Relaxed structures: InAs0.875Sb0.125/In0.1875Al0.8125As0.6875Sb0.3125 on GaSb(001)

Each layer is strained to the substrate's lattice, and an alloy is one quasirandom cell.

A superlattice of the two layers (Al20As39In28Sb9), relaxed in r2SCAN:
96
Lattice="8.6394 0 0 0 8.6394 0 0 0 35.5249" pbc="T T T"
In 0.011 0.011 0.734
In 4.319 0.018 0.709
In 0.124 4.324 0.704
In 4.202 4.309 0.719
As 2.173 0.008 2.275
As 6.476 0.007 2.267
Sb 6.484 4.324 2.291
As 2.161 4.322 2.355
In 2.172 2.141 3.847
In 6.47 2.073 3.905
In 2.166 6.507 3.851
In 6.478 6.577 3.912
As 0.015 2.141 5.376
As 4.308 2.143 5.423
As 0.016 6.503 5.412
As 4.308 6.502 5.424
In 0.01 0.024 6.932
In 0.001 4.3 6.905
In 4.322 4.322 6.946
In 4.31 0.002 6.973
As 2.139 0.022 8.467
As 6.5 0.021 8.468
As 2.142 4.299 8.47
As 6.501 4.298 8.47
In 2.074 6.495 9.95
In 2.151 2.143 10.035
In 6.487 2.154 10.049
In 6.573 6.483 9.965
As 0.009 2.135 11.591
As 4.309 2.11 11.574
As 0.013 6.51 11.587
Sb 4.314 6.511 11.584
In 4.235 4.216 13.124
In 0.065 4.322 13.073
In 0.001 0.005 13.189
In 4.32 0.084 13.283
As 2.146 4.3 14.689
Sb 6.475 4.301 14.741
As 2.134 0.017 14.781
As 6.504 0.023 14.797
In 2.145 2.202 16.287
In 2.176 6.437 16.251
In 6.48 2.097 16.424
In 6.449 6.547 16.379
As 0.032 6.365 17.825
As 4.266 2.161 17.899
As 0.038 2.264 17.874
As 4.268 6.481 17.903
Al 4.194 0.006 19.191
Al 4.298 4.316 19.223
In 0.11 8.623 19.219
Al 0.015 4.324 19.259
As 2.184 4.317 20.599
As 6.451 4.31 20.57
As 2.267 0.002 20.724
Sb 6.383 0.011 20.687
Al 2.204 2.185 21.982
Al 6.447 6.345 22.012
Al 2.203 6.454 21.959
Al 6.442 2.296 22.063
As 0.016 6.378 23.214
As 0.032 2.261 23.261
As 4.312 6.459 23.346
As 4.291 2.173 23.422
Al 0.095 4.339 24.628
Al 4.22 4.356 24.684
Al 4.322 8.589 24.742
In 8.625 8.62 24.682
As 2.144 4.439 26.017
Sb 6.488 4.331 26.105
As 2.235 8.522 26.116
As 6.398 8.602 26.191
In 2.192 2.199 27.449
Al 6.445 2.065 27.536
Al 2.093 6.439 27.513
Al 6.555 6.543 27.63
As 0.037 6.384 28.966
Sb 8.58 2.243 29.063
Sb 4.286 6.465 29.079
Sb 4.373 2.176 29.18
In 0.101 8.524 30.529
Al 0.001 4.442 30.572
Al 4.201 8.613 30.636
Al 4.329 4.356 30.707
As 2.136 4.353 31.984
As 6.514 4.373 32.01
As 2.224 8.626 32.094
Sb 6.419 8.616 32.091
Al 2.153 2.185 33.331
Al 6.504 2.294 33.421
Al 2.177 6.472 33.376
Al 6.478 6.371 33.497
As 0.04 2.175 34.685
As 4.295 2.195 34.66
As 0.046 6.482 34.707
As 4.287 6.457 34.722
